Relaxed surfaces of ReN (Pm-3m)

Miller indices refer to the conventional cell with roughly a = 4.0 Å. A slab's termination, or an adsorbate's site, needn't be the most stable one. Unless it was free, the lattice is the bulk crystal's, which may come from another functional.

A (100) slab (9 N and 9 Re atoms), relaxed in r2SCAN with the first 9 atoms held:
18
Lattice="4.0386 0 0 0 4.0386 0 0 0 24.6165" pbc="T T F"
N 2.019 0 5.996
N 0 2.019 5.996
Re 2.019 2.019 6.072
N 0 0 8.026
Re 2.019 0 7.953
Re 0 2.019 7.953
N 2.019 0 10.049
N 0 2.019 10.049
Re 2.019 2.019 10.049
Re 2.019 0 12.025
Re 0 2.019 12.025
N 0 0 12.074
N 2.019 0 14.141
N 0 2.019 14.141
Re 2.019 2.019 14.079
Re 2.019 0 16.03
Re 0 2.019 16.03
N 0 0 16.269

A (100) slab (9 N and 9 Re atoms), relaxed in r2SCAN with the first 9 atoms held:
18
Lattice="4.0386 0 0 0 4.0386 0 0 0 24.6165" pbc="T T F"
N 0 0 5.827
Re 2.019 0 6.062
Re 0 2.019 6.062
N 2.019 0 7.955
N 0 2.019 7.955
Re 2.019 2.019 8.014
N 0 0 10.049
Re 2.019 0 10.049
Re 0 2.019 10.049
N 2.019 0 12.039
N 0 2.019 12.039
Re 2.019 2.019 12.013
N 0 0 14.061
Re 2.019 0 14.136
Re 0 2.019 14.136
Re 2.019 2.019 16.013
N 2.019 0 16.092
N 0 2.019 16.092

A (100) slab with H added as an adsorbate (1 H, 36 N and 36 Re atoms), relaxed in r2SCAN with the first 36 atoms held:
73
Lattice="8.0772 0 0 0 8.0772 0 0 0 24.6165" pbc="T T F"
N 0 0 5.827
N 4.039 0 5.827
N 0 4.039 5.827
N 4.039 4.039 5.827
Re 2.019 0 6.062
Re 6.058 0 6.062
Re 0 2.019 6.062
Re 4.039 2.019 6.062
Re 2.019 4.039 6.062
Re 6.058 4.039 6.062
Re 0 6.058 6.062
Re 4.039 6.058 6.062
N 2.019 0 7.955
N 6.058 0 7.955
N 0 2.019 7.955
Re 2.019 2.019 8.014
N 4.039 2.019 7.955
Re 6.058 2.019 8.014
N 2.019 4.039 7.955
N 6.058 4.039 7.955
N 0 6.058 7.955
Re 2.019 6.058 8.014
N 4.039 6.058 7.955
Re 6.058 6.058 8.014
N 0 0 10.049
Re 2.019 0 10.049
N 4.039 0 10.049
Re 6.058 0 10.049
Re 0 2.019 10.049
Re 4.039 2.019 10.049
N 0 4.039 10.049
Re 2.019 4.039 10.049
N 4.039 4.039 10.049
Re 6.058 4.039 10.049
Re 0 6.058 10.049
Re 4.039 6.058 10.049
N 2.019 0.002 12.038
N 6.058 0.001 12.039
N 0.002 2.019 12.038
Re 2.019 2.019 12.005
N 4.037 2.019 12.038
Re 6.058 2.019 12.011
N 2.019 4.037 12.038
N 6.058 4.038 12.039
N 0.001 6.058 12.039
Re 2.019 6.058 12.011
N 4.038 6.058 12.039
Re 6.058 6.058 12.005
N 0.001 0.001 14.065
Re 2.019 0.01 14.148
N 4.038 0.001 14.065
Re 0.01 2.019 14.148
Re 4.028 2.019 14.148
N 0.001 4.038 14.065
Re 2.019 4.029 14.147
N 4.038 4.038 14.065
Re 6.058 4.045 14.137
Re 4.045 6.058 14.137
Re 8.071 6.058 14.137
Re 6.058 8.07 14.138
Re 6.058 2.019 16.003
Re 2.019 6.057 16.003
Re 6.058 6.058 16.013
Re 2.019 2.02 16.056
N 4.052 2.019 16.095
N 8.063 2.019 16.095
N 6.058 4.04 16.086
N 2.019 4.052 16.095
N 4.04 6.058 16.086
N 8.076 6.058 16.086
N 2.019 8.063 16.095
N 6.058 8.076 16.086
H 2.019 2.02 17.722

A (100) slab with H added as an adsorbate (1 H, 36 N and 36 Re atoms), relaxed in r2SCAN with the first 36 atoms held:
73
Lattice="8.0772 0 0 0 8.0772 0 0 0 24.6165" pbc="T T F"
N 2.019 0 5.996
N 6.058 0 5.996
N 0 2.019 5.996
N 4.039 2.019 5.996
N 2.019 4.039 5.996
N 6.058 4.039 5.996
N 0 6.058 5.996
N 4.039 6.058 5.996
Re 2.019 2.019 6.072
Re 6.058 2.019 6.072
Re 2.019 6.058 6.072
Re 6.058 6.058 6.072
N 0 0 8.026
Re 2.019 0 7.953
N 4.039 0 8.026
Re 6.058 0 7.953
Re 0 2.019 7.953
Re 4.039 2.019 7.953
N 0 4.039 8.026
Re 2.019 4.039 7.953
N 4.039 4.039 8.026
Re 6.058 4.039 7.953
Re 0 6.058 7.953
Re 4.039 6.058 7.953
N 2.019 0 10.049
N 6.058 0 10.049
N 0 2.019 10.049
Re 2.019 2.019 10.049
N 4.039 2.019 10.049
Re 6.058 2.019 10.049
N 2.019 4.039 10.049
N 6.058 4.039 10.049
N 0 6.058 10.049
Re 2.019 6.058 10.049
N 4.039 6.058 10.049
Re 6.058 6.058 10.049
Re 0.023 2.019 12.01
Re 2.024 4.045 12.028
Re 6.061 4.073 12.023
Re 8.07 6.058 12.011
Re 6.061 8.043 12.023
Re 2.024 8.071 12.028
N 0.002 0.001 12.061
N 4.048 0.001 12.085
Re 4.003 2.019 12.086
N 0.002 4.037 12.061
N 4.048 4.038 12.085
Re 4.03 6.058 12.054
Re 1.983 6.058 13.901
N 6.077 0.002 14.146
N 0.001 2.019 14.063
N 4.047 2.019 14.117
N 6.077 4.036 14.146
Re 6.105 6.058 14.142
Re 1.889 2.019 14.181
Re 6.178 2.019 14.21
N 2.003 4.055 14.169
N 0.023 6.058 14.167
N 4.021 6.058 14.151
N 2.003 8.06 14.169
Re 2.027 0.051 16.043
Re 4.005 2.019 15.965
Re 2.027 3.987 16.043
Re 6.058 4.079 16.033
Re 4.087 6.058 16.014
Re 6.058 8.037 16.033
Re 8.014 6.058 16.081
Re 0.029 2.019 16.316
N 4.038 4.04 16.311
N 0.012 4.059 16.337
N 0.012 8.057 16.337
N 4.038 8.076 16.311
H 0.03 2.019 17.98

A (100) slab (36 N and 36 Re atoms), relaxed in r2SCAN with the first 36 atoms held:
72
Lattice="8.0772 0 0 0 8.0772 0 0 0 24.6165" pbc="T T F"
N 2.019 0 5.996
N 6.058 0 5.996
N 0 2.019 5.996
N 4.039 2.019 5.996
N 2.019 4.039 5.996
N 6.058 4.039 5.996
N 0 6.058 5.996
N 4.039 6.058 5.996
Re 2.019 2.019 6.072
Re 6.058 2.019 6.072
Re 2.019 6.058 6.072
Re 6.058 6.058 6.072
N 0 0 8.026
Re 2.019 0 7.953
N 4.039 0 8.026
Re 6.058 0 7.953
Re 0 2.019 7.953
Re 4.039 2.019 7.953
N 0 4.039 8.026
Re 2.019 4.039 7.953
N 4.039 4.039 8.026
Re 6.058 4.039 7.953
Re 0 6.058 7.953
Re 4.039 6.058 7.953
N 2.019 0 10.049
N 6.058 0 10.049
N 0 2.019 10.049
Re 2.019 2.019 10.049
N 4.039 2.019 10.049
Re 6.058 2.019 10.049
N 2.019 4.039 10.049
N 6.058 4.039 10.049
N 0 6.058 10.049
Re 2.019 6.058 10.049
N 4.039 6.058 10.049
Re 6.058 6.058 10.049
Re 2.019 0.024 12.026
Re 0.024 2.019 12.026
Re 4.014 2.019 12.025
Re 2.019 4.014 12.026
Re 6.058 4.063 12.025
Re 4.064 6.058 12.026
Re 8.054 6.058 12.026
Re 6.058 8.053 12.025
N 0 0 12.073
N 4.039 0 12.073
N 0 4.039 12.073
N 4.039 4.039 12.073
Re 2.02 6.058 13.948
Re 6.058 2.019 13.951
Re 2.019 2.019 14.145
Re 6.057 6.058 14.144
N 6.058 0.013 14.162
N 4.051 2.019 14.162
N 8.063 2.019 14.161
N 6.058 4.025 14.162
N 2.019 4.053 14.163
N 0.014 6.058 14.163
N 4.025 6.058 14.164
N 2.019 8.063 14.163
Re 2.019 0.1 16.041
Re 0.096 2.019 16.039
Re 3.941 2.019 16.039
Re 2.019 3.938 16.041
Re 6.058 4.136 16.039
Re 4.139 6.058 16.041
Re 7.977 6.058 16.041
Re 6.058 7.98 16.039
N 0 0 16.309
N 4.038 0 16.308
N 0 4.039 16.309
N 4.038 4.039 16.308

A (100) slab with S added as an adsorbate (36 N, 36 Re and 1 S atoms), relaxed in r2SCAN with the first 36 atoms held:
73
Lattice="8.0772 0 0 0 8.0772 0 0 0 24.6165" pbc="T T F"
N 2.019 0 5.996
N 6.058 0 5.996
N 0 2.019 5.996
N 4.039 2.019 5.996
N 2.019 4.039 5.996
N 6.058 4.039 5.996
N 0 6.058 5.996
N 4.039 6.058 5.996
Re 2.019 2.019 6.072
Re 6.058 2.019 6.072
Re 2.019 6.058 6.072
Re 6.058 6.058 6.072
N 0 0 8.026
Re 2.019 0 7.953
N 4.039 0 8.026
Re 6.058 0 7.953
Re 0 2.019 7.953
Re 4.039 2.019 7.953
N 0 4.039 8.026
Re 2.019 4.039 7.953
N 4.039 4.039 8.026
Re 6.058 4.039 7.953
Re 0 6.058 7.953
Re 4.039 6.058 7.953
N 2.019 0 10.049
N 6.058 0 10.049
N 0 2.019 10.049
Re 2.019 2.019 10.049
N 4.039 2.019 10.049
Re 6.058 2.019 10.049
N 2.019 4.039 10.049
N 6.058 4.039 10.049
N 0 6.058 10.049
Re 2.019 6.058 10.049
N 4.039 6.058 10.049
Re 6.058 6.058 10.049
Re 6.058 0.007 12.025
Re 4.054 2.019 12.034
Re 8.062 2.019 12.034
Re 6.058 4.031 12.025
Re 2.019 4.054 12.034
Re 0.007 6.058 12.025
Re 4.031 6.058 12.025
Re 2.019 8.062 12.034
N 0 0 12.072
N 4.039 0 12.072
N 0 4.039 12.072
N 4.039 4.039 12.072
Re 2.019 2.019 13.95
Re 6.058 6.058 14.001
Re 6.058 2.019 14.11
N 6.058 4.046 14.14
Re 2.019 6.058 14.11
N 4.046 6.058 14.14
N 8.07 6.058 14.14
N 6.058 8.07 14.14
N 2.019 0.012 14.173
N 0.012 2.019 14.173
N 4.027 2.019 14.173
N 2.019 4.027 14.173
Re 6.058 0.138 16.017
Re 6.058 3.901 16.017
Re 0.138 6.058 16.017
Re 3.901 6.058 16.017
Re 4.11 2.019 16.075
Re 8.005 2.019 16.075
Re 2.019 4.11 16.075
Re 2.019 8.005 16.075
N 4.07 4.07 16.282
N 8.046 4.07 16.282
N 4.07 8.046 16.282
N 8.046 8.046 16.282
S 2.019 2.019 17.563
